Relaxed structures: amorphous La50Zr50 oxynitride with 44% N

A learned potential made each cell by melting and quenching, and DFT then relaxed it at 0 K.

A cell of the glass, with its volume free (La20N26O33Zr21), relaxed in r2SCAN+rVV10:
100
Lattice="11.7292 0 0 0 11.7292 0 0 0 11.7292" pbc="T T T"
O 0.151 2.207 0.028
Zr 4.569 2.863 0.029
N 5.748 4.553 0.139
O 2.979 4.101 0.262
O 4.31 7.676 0.44
O 8.651 8.929 0.656
O 11.381 7.535 0.771
N 1.015 10.639 0.834
Zr 5.688 0.159 0.963
La 6.414 8.445 1.535
La 10.565 9.735 1.711
N 5.334 2.072 1.777
La 7.383 4.018 1.753
O 7.535 6.436 1.883
N 4.289 10.614 2.059
La 0.31 1.918 2.281
O 9.705 2.212 2.363
Zr 2.212 10.474 2.491
O 6.983 11.159 2.547
La 0.12 6.322 2.712
O 9.752 5.196 2.837
N 1.629 8.561 3.018
O 0.742 3.952 3.443
N 1.243 0.125 3.663
Zr 8.451 6.496 3.74
La 8.041 1.046 3.793
N 9.875 7.955 3.848
Zr 5.296 10.481 3.785
N 9.944 10.866 3.754
N 6.709 8.772 3.943
N 7.035 3.395 4.025
La 4.688 2.488 4.23
La 10.219 3.56 4.66
Zr 8.581 9.591 4.709
O 5.479 0.5 4.812
Zr 11.618 11.048 4.886
O 0.72 6.607 4.979
Zr 2.301 8.209 4.979
N 4.054 9.409 5.079
N 7.045 6.259 5.336
Zr 5.398 7.627 5.279
N 3.573 6.598 5.363
La 1.979 4.6 5.506
O 9.579 5.737 5.574
O 7.868 11.278 5.719
Zr 10.756 7.419 5.803
O 10.993 0.937 5.859
O 0.536 9.286 5.926
O 2.844 2.365 5.971
Zr 7.102 4.163 5.977
N 8.717 2.831 6.406
N 5.165 3.776 6.389
O 11.7 3.806 6.456
N 9.201 8.809 6.532
La 5.767 10.78 6.932
Zr 7.827 7.045 7.117
N 6.01 8.055 7.216
La 0.978 1.731 7.252
O 2.22 11.336 7.41
La 9.158 0.807 7.497
O 1.945 7.771 7.628
Zr 4.055 2.918 7.765
La 3.842 6.309 7.928
N 10.612 6.944 7.852
N 2.499 4.35 8.029
Zr 1.301 9.741 7.971
O 4.858 0.891 8.078
La 9.901 4.298 8.092
N 7.669 5.277 8.096
O 11.199 10.665 8.331
Zr 9.997 8.866 8.5
O 4.479 9.999 8.768
N 7.468 11.257 8.936
O 10.802 2.062 9.011
Zr 0.672 6.684 9
O 2.147 1.552 9.419
O 7.951 2.639 9.369
Zr 3.522 11.693 9.393
N 5.207 3.17 9.593
Zr 6.445 1.246 9.694
N 8.439 8.412 9.679
La 5.925 8.572 9.672
O 5.39 6.237 9.783
O 0.1 8.44 9.751
Zr 6.78 4.48 9.878
O 2.05 10.256 9.885
O 11.351 5.2 9.963
La 1.421 3.741 10.285
N 2.4 6.41 10.26
La 0.331 0.096 10.58
N 4.635 0.746 10.942
Zr 8.162 10.603 10.898
La 9.446 2.249 11.224
O 8.532 4.559 11.204
Zr 4.126 5.889 11.378
La 9.427 6.823 11.407
O 9.988 11.329 11.432
N 7.453 0.824 11.495
La 1.869 8.532 11.616
O 6.29 10.005 11.553

A cell of the glass, with its volume free (La21N25O32Zr19), relaxed in r2SCAN+rVV10:
97
Lattice="11.5762 0 0 0 11.5762 0 0 0 11.5762" pbc="T T T"
O 5.685 2.472 0.014
O 7.04 6.363 0.019
N 9.753 1.895 0.078
Zr 3.283 7.278 0.397
N 2.932 1.088 0.569
N 4.182 5.564 1.14
O 0.619 9.821 1.146
Zr 2.781 10.597 1.118
La 8.057 2.823 1.208
N 4.871 10.983 1.229
La 0.3 1.518 1.392
La 0.317 5.041 1.372
O 10.916 7.308 1.443
Zr 4.77 1.515 1.541
O 9.491 4.651 1.571
O 6.836 8.96 1.601
La 9.273 9.054 2.043
N 3.017 8.617 2.109
N 1.713 3.387 2.278
La 6.258 6.732 2.331
Zr 0.849 8.213 2.57
Zr 3.345 4.755 2.816
Zr 6.108 10.487 2.85
N 10.24 0.368 2.892
O 1.778 0.185 2.979
N 6.557 1.03 2.994
O 6.787 4.63 2.964
O 1.657 6.218 2.991
N 4.315 2.85 3.124
O 8.389 7.263 3.272
O 8.408 2.763 3.65
N 11.004 9.137 3.705
O 8.038 10.336 3.82
Zr 8.634 0.754 4.045
Zr 6.204 3.012 4.024
La 8.977 5.086 4.048
Zr 0.141 11.046 4.025
Zr 2.447 2.165 4.083
O 4.455 6.311 4.08
Zr 3.652 8.216 4.069
N 5.055 9.652 4.376
O 11.166 4.474 4.486
O 0.631 1.686 5.011
N 1.863 8.379 4.966
O 2.627 3.976 5.103
La 1.172 5.851 5.347
La 9.057 8.718 5.418
N 3.28 1.125 5.734
O 9.463 1.34 5.851
N 6.006 3.673 5.908
Zr 10.961 3.009 6.107
O 8.01 6.728 6.098
N 0.064 10.777 6.12
O 9.205 4.015 6.355
La 5.815 6.158 6.465
O 10.967 7.536 6.469
La 4.606 10.743 6.471
Zr 0.993 8.981 6.721
Zr 1.578 0.677 6.814
O 4.294 7.889 6.993
N 8.479 10.361 7.077
La 4.096 2.865 7.177
O 0.174 4.703 7.224
Zr 10.119 0.035 7.417
N 2.388 10.374 7.597
La 7.589 3.002 7.723
La 9.652 5.925 7.674
N 11.547 1.815 7.777
N 5.962 1.156 7.908
O 6.559 5.106 8.421
O 1.657 7.821 8.422
Zr 7.247 11.227 8.449
Zr 3.709 8.643 8.814
N 5.404 9.937 8.838
N 9.004 0.994 8.938
N 2.831 1.233 8.851
O 3.472 4.29 9.116
O 11.237 10.422 9.085
La 1.404 5.642 9.163
O 9.182 4.103 9.501
Zr 1.598 11.251 9.544
O 10.731 6.638 9.607
Zr 10.475 2.552 9.794
La 4.814 0.307 10.158
N 4.492 7.366 10.267
La 5.378 5.076 10.43
O 0.454 1.051 10.604
La 2.401 2.76 10.642
O 7.312 10.985 10.555
O 0.327 3.893 10.669
La 0.135 8.476 10.675
N 2.71 9.919 10.655
La 9.571 11.247 10.842
La 6.615 8.756 10.853
O 9.144 8.675 11.183
La 9.25 6.062 11.292
N 1.524 6.642 11.365

A cell of the glass, with its volume free (La20N26O33Zr21), relaxed in r2SCAN+rVV10:
100
Lattice="11.7499 0 0 0 11.7499 0 0 0 11.7499" pbc="T T T"
Zr 3.297 4.867 0.095
La 0.548 7.392 0.056
O 2.326 9.234 0.1
O 7.671 7.199 0.289
O 8.276 3.437 0.371
N 5.351 4.871 0.561
O 5.293 0.172 0.701
O 5.264 8.208 0.829
La 1.159 2.725 1.083
O 3.489 2.956 1.122
N 9.842 0.472 1.2
La 0.475 10.978 1.222
O 1.874 5.383 1.417
O 8.322 9.88 1.489
Zr 6.097 6.437 1.593
La 3.446 8.538 2.239
O 6.567 2.152 2.321
O 10.963 3.416 2.385
O 11.678 7.609 2.396
Zr 5.68 0.256 2.652
N 7.762 5.878 2.698
N 0.969 1.195 2.764
La 8.541 3.749 2.802
La 9.285 7.776 2.757
O 1.788 10.035 2.928
Zr 9.11 11.255 2.855
O 10.671 10.04 2.981
La 4.596 3.557 3.208
O 4.566 10.292 3.313
La 0.595 5.574 3.44
N 5.037 6.539 3.473
O 4.447 1.335 3.789
N 7.224 11.371 3.916
Zr 11.345 2.063 4.095
Zr 0.435 8.947 4.138
La 2.471 0.151 4.173
O 10.161 5.829 4.276
O 9.872 0.669 4.381
O 6.508 3.989 4.585
Zr 6.832 6.055 4.617
O 7.818 8.017 4.594
N 1.708 7.364 4.719
La 6.16 9.551 4.907
O 9.305 3.127 4.988
O 0.138 3.919 5.044
O 2.915 3.88 4.977
La 7.321 1.696 5.405
N 10.627 8.788 5.43
N 0.83 1.299 5.636
La 3.582 6.137 5.652
O 1.24 10.275 5.838
Zr 10.083 4.715 5.967
O 8.197 5.563 6.282
La 10.558 11.221 6.333
Zr 1.568 3.223 6.377
N 5.827 6.733 6.423
La 8.998 7.94 6.816
N 5.711 1.034 6.921
La 0.815 7.858 7.082
O 6.799 9.52 7.175
O 8.738 0.91 7.282
O 10.687 6.291 7.341
Zr 1.773 11.695 7.393
O 11.008 3.374 7.502
N 1.737 5.075 7.475
N 2.479 1.849 7.948
Zr 6.762 5.214 7.864
N 3.445 7.38 7.963
Zr 5.511 8.068 7.978
Zr 4.574 2.185 8.103
O 10.548 9.49 8.059
N 4.918 4.298 8.159
N 0.049 0.314 8.432
Zr 9.519 2.311 8.598
La 6.908 11.542 8.648
N 8.291 3.954 8.75
Zr 3.23 5.38 8.801
N 2.163 10.278 8.859
La 11.638 5.025 9.138
N 6.751 6.882 9.218
O 0.758 8.053 9.498
Zr 0.057 10.121 9.475
Zr 1.03 1.868 9.663
N 4.907 9.253 9.729
N 5.168 1.243 9.786
Zr 2.953 8.442 9.767
N 8.709 0.919 10.292
N 10.995 2.828 10.267
O 2.197 3.804 10.284
O 7.689 9.852 10.294
N 2.835 6.471 10.621
La 8.452 5.427 10.846
La 3.694 11.428 10.815
Zr 6.458 8.417 10.878
O 10.641 6.017 11.026
N 1.482 0.78 11.256
N 10.869 9.837 11.297
Zr 9.066 10.711 11.521
Zr 9.654 2.043 11.649
La 5.99 2.437 11.718

A cell of the glass, with its volume free (La20N26O33Zr21), relaxed in r2SCAN+rVV10:
100
Lattice="11.68 0 0 0 11.68 0 0 0 11.68" pbc="T T T"
Zr 9.886 9.26 0.13
La 0.65 6.507 0.153
O 4.692 8.647 0.291
Zr 9.611 0.811 0.433
La 6.767 7.337 0.459
O 7.918 5.276 0.561
La 9.751 4.132 1.11
O 11.477 8.451 1.124
O 5.56 2.825 1.382
O 8.467 8.72 1.637
N 10.607 10.982 1.588
N 2.693 10.176 1.693
N 2.613 2.381 1.758
N 2.409 6.907 1.917
La 4.229 0.675 2.025
La 3.702 4.592 2.134
Zr 7.843 10.691 2.104
N 8.523 1.163 2.202
O 11.357 5.677 2.218
Zr 3.958 8.209 2.191
N 5.352 6.647 2.284
Zr 0.665 9.984 2.283
O 5.906 10.465 2.422
O 11.077 2.505 2.907
La 7.152 3.017 3.063
Zr 10.137 0.615 3.458
O 9.065 4.352 3.63
Zr 1.165 6.755 3.563
O 0.496 11.646 3.684
N 1.724 4.674 3.827
La 1.62 2.111 3.878
La 9.335 8.105 3.93
N 8.728 10.526 3.945
O 5.511 1.421 4.006
Zr 11.118 4.449 3.99
N 0.575 8.92 4.117
N 4.706 4.405 4.283
O 4.411 8.362 4.283
Zr 5.617 6.515 4.408
La 5.483 10.675 4.751
O 3.164 11.394 4.852
N 10.86 6.284 5.013
N 7.465 7.038 5.063
O 9.626 1.308 5.329
Zr 1.396 10.626 5.377
Zr 5.068 2.66 5.481
N 2.003 6.837 5.523
O 0.01 3.379 5.62
Zr 2.968 4.995 5.574
O 6.985 3.385 5.678
O 2.968 2.755 5.816
La 8.721 5.237 6.016
N 4.672 6.314 6.334
Zr 0.127 7.863 6.251
Zr 3.523 8.082 6.336
La 8.854 10.904 6.298
O 0.269 0.215 6.474
O 6.636 0.165 6.484
N 10 8.839 6.543
O 5.143 9.499 6.689
Zr 10.861 2.06 6.872
N 1.705 9.287 6.982
O 4.873 2.05 7.468
O 2.574 4.584 7.609
La 7.476 2.232 7.714
La 6.426 7.764 7.73
N 9.668 3.605 7.921
Zr 2.747 2.444 7.952
O 8.54 6.623 8.021
La 4.863 11.338 8.181
N 9.595 0.723 8.335
N 11.628 7.357 8.308
O 2.737 0.471 8.393
La 0.395 4.996 8.441
O 7.874 9.575 8.426
N 0.666 2.378 8.453
N 3.851 7.882 8.452
Zr 9.762 8.213 8.569
La 0.475 11.326 8.837
Zr 1.921 8.187 8.968
La 4.212 5.549 9.101
O 6.465 3.805 9.213
O 6.685 0.575 9.382
Zr 8.422 11.171 9.526
Zr 10.433 2.641 9.784
O 10.267 9.918 9.8
O 3.468 3.148 9.85
La 8.228 5.176 9.874
O 6.276 6.614 9.888
O 2.034 6.263 9.967
N 1.714 9.692 10.277
N 11.112 4.441 10.707
O 9.3 7.606 10.717
La 5.739 2.263 10.827
O 11.392 1.097 10.909
N 8.836 2.493 11.056
N 4.011 0.393 11.32
La 1.98 1.938 11.268
Zr 3.351 10.113 11.438
N 8.403 10.916 11.595

A cell of the glass, with its volume free (La21N25O32Zr19), relaxed in r2SCAN+rVV10:
97
Lattice="11.7025 0 0 0 11.7025 0 0 0 11.7025" pbc="T T T"
N 4.425 4.355 0.21
N 0.458 0.459 0.554
N 5.224 7.679 0.586
O 1.736 3.584 0.971
La 9.756 4.773 0.994
N 6.524 11.156 1.064
La 0.541 7.57 1.193
O 3.326 0.888 1.254
Zr 3.719 2.896 1.403
O 8.736 8.756 1.543
N 5.818 2.267 1.646
Zr 0.617 2.111 1.79
N 10.365 2.57 1.76
La 7.202 6.839 1.762
O 9.16 0.082 1.859
O 2.808 6.889 1.914
Zr 8.095 2.11 1.989
Zr 1.778 11.13 1.988
N 7.75 4.189 2.098
O 3.776 10.098 2.11
Zr 5.116 0.311 2.236
O 0.862 9.468 2.359
O 10.658 6.278 2.524
Zr 7.847 10.259 2.53
Zr 4.312 8.062 2.638
O 5.362 6.077 2.996
O 6.269 8.895 3.035
N 1.196 0.82 3.335
O 3.658 3.243 3.388
La 6.024 4.015 3.697
La 2.846 5.462 3.827
La 10.453 0.599 3.989
N 5.438 0.369 4.233
O 8.406 2.133 4.192
N 8.403 10.631 4.466
Zr 10.788 6.552 4.595
O 8.801 7.567 4.747
N 3.836 7.801 4.661
N 0.883 5.578 4.906
La 5.56 9.582 5.169
La 3.49 1.235 5.275
O 11.305 8.322 5.352
O 7.338 4.714 5.508
Zr 9.11 3.505 5.707
O 11.143 10.954 5.689
Zr 9.581 9.513 5.76
O 10.91 2.387 5.859
O 4.127 4.948 5.945
La 7.265 0.667 6.037
O 3.484 10.789 5.983
N 10.054 5.343 6.23
La 1.351 9.596 6.302
Zr 8.025 6.658 6.395
Zr 4.196 6.916 6.523
La 0.624 4.382 6.716
N 6.084 7.39 6.739
N 4.785 1.78 7.218
O 6.341 10.486 7.205
N 8.298 2.634 7.29
N 8.988 11.136 7.263
La 6.018 4.025 7.389
N 8.871 8.319 7.41
O 3.141 8.406 7.494
La 10.765 0.837 7.696
O 1.184 11.427 7.989
La 4.211 10.522 8.215
O 7.742 5.557 8.261
O 1.018 5.909 8.421
Zr 7.992 9.863 8.438
O 0.583 8.69 8.453
O 2.38 3.121 8.885
Zr 4.16 2.177 9.116
La 10.566 7.272 9.07
Zr 2.256 7.43 9.237
La 8.831 3.799 9.433
N 4.182 6.589 9.525
N 6.023 2.978 9.74
La 6.543 7.048 9.679
O 6.233 9.877 9.758
O 10.812 2.245 9.873
O 4.365 0.393 10
O 8.556 8.425 10.073
La 0.819 10.513 10.055
O 2.807 9.394 10.164
La 1.071 4.285 10.337
O 10.543 5.185 10.383
N 9.279 11.327 10.353
La 6.866 0.625 10.596
N 1.776 6.524 11.054
N 11.164 8.777 11.098
N 7.532 5.505 11.299
Zr 10.149 1.165 11.471
Zr 9.398 9.537 11.456
La 4.706 9.804 11.505
N 8.312 2.309 11.551
Zr 3.782 6.264 11.614
Zr 6.436 3.832 11.692

A cell of the glass, with its volume free (La20N26O33Zr21), relaxed in r2SCAN+rVV10:
100
Lattice="11.6005 0 0 0 11.6005 0 0 0 11.6005" pbc="T T T"
O 1.076 1.008 0.073
La 7.161 5.833 0.136
O 7.436 3.405 0.193
O 2.272 4.009 0.156
N 2.125 9.654 0.448
Zr 9.953 7.773 0.584
O 10.574 9.962 0.629
N 9.564 1.8 1.055
Zr 9.118 11.436 1.093
O 9.258 5.875 1.345
La 2.977 0.343 1.408
La 4.174 3.851 1.45
O 3.913 6.242 1.436
Zr 5.673 9.677 1.401
La 0.365 3.203 1.555
O 5.554 1.758 1.769
O 0.63 5.619 1.852
O 7.246 10.838 2
O 6.292 4.974 2.183
O 6.404 8.07 2.443
O 2.427 2.385 2.527
La 8.116 3.271 2.553
N 10.017 8.098 2.742
N 4.606 10.678 2.715
La 0.276 9.685 2.825
Zr 10.615 6.115 3.026
O 9.84 10.981 2.983
Zr 5.151 6.539 3.074
O 10.339 3.849 3.257
Zr 6.008 0.603 3.431
O 1.902 11.284 3.573
La 8.199 9.203 3.687
O 3.789 4.917 3.762
O 0.674 7.341 4.015
O 3.691 7.678 4.039
N 7.922 1.325 4.073
Zr 2.269 6.144 4.486
Zr 9.842 0.504 4.793
La 2.201 1.912 4.761
O 5.029 1.899 4.776
O 6.195 5.986 4.843
La 3.691 9.937 4.775
N 9.915 5.895 4.991
N 1.207 4.398 5.147
O 10.864 10.255 5.169
N 6.11 10.69 5.266
Zr 10.758 4.025 5.36
N 11.296 1.774 5.504
La 4.925 4.224 5.688
La 10.882 7.978 5.86
O 8.202 8.5 5.876
O 2.825 0.139 6.342
La 7.973 6.133 6.346
La 6.984 1.207 6.366
N 2.97 6.133 6.492
N 1.385 8.862 6.619
N 8.702 3.493 6.653
N 9.185 0.382 6.783
Zr 6.58 9.427 6.867
La 0.647 11.038 6.941
O 4.592 8.786 7.137
Zr 1.772 4.545 7.257
Zr 2.772 7.892 7.529
Zr 10.319 2.138 7.577
N 3.174 3.065 7.593
N 11.369 3.944 7.608
N 5.98 4.888 7.774
O 10.101 6.733 7.79
La 4.144 0.441 8.175
N 6.749 10.893 8.315
Zr 7.666 3.698 8.4
N 6.049 2.206 8.635
N 7.277 8.042 8.552
O 0.024 0.917 8.75
O 10.139 9.853 8.831
Zr 8.737 11.457 8.875
La 5.26 6.773 9.024
Zr 4.642 3.56 9.063
N 8.874 1.941 9.215
O 1.509 5.302 9.183
Zr 9.431 7.97 9.202
O 2.587 10.667 9.227
Zr 10.896 5.264 9.35
O 2.999 7.719 9.59
N 8.772 4.878 9.729
La 1.505 2.591 9.969
Zr 6.907 9.394 10.164
O 3.928 2.035 10.372
O 5.076 4.957 10.546
N 10.998 7.191 10.481
Zr 3.495 9.448 10.647
La 0.405 10.68 10.559
N 11.204 3.809 10.827
Zr 9.324 3.033 10.924
N 8.044 11.135 10.863
La 6.286 1.348 11.059
N 8.355 8.158 11.11
N 5.393 8.393 11.068
O 4.884 10.957 11.369
La 1.935 6.259 11.533
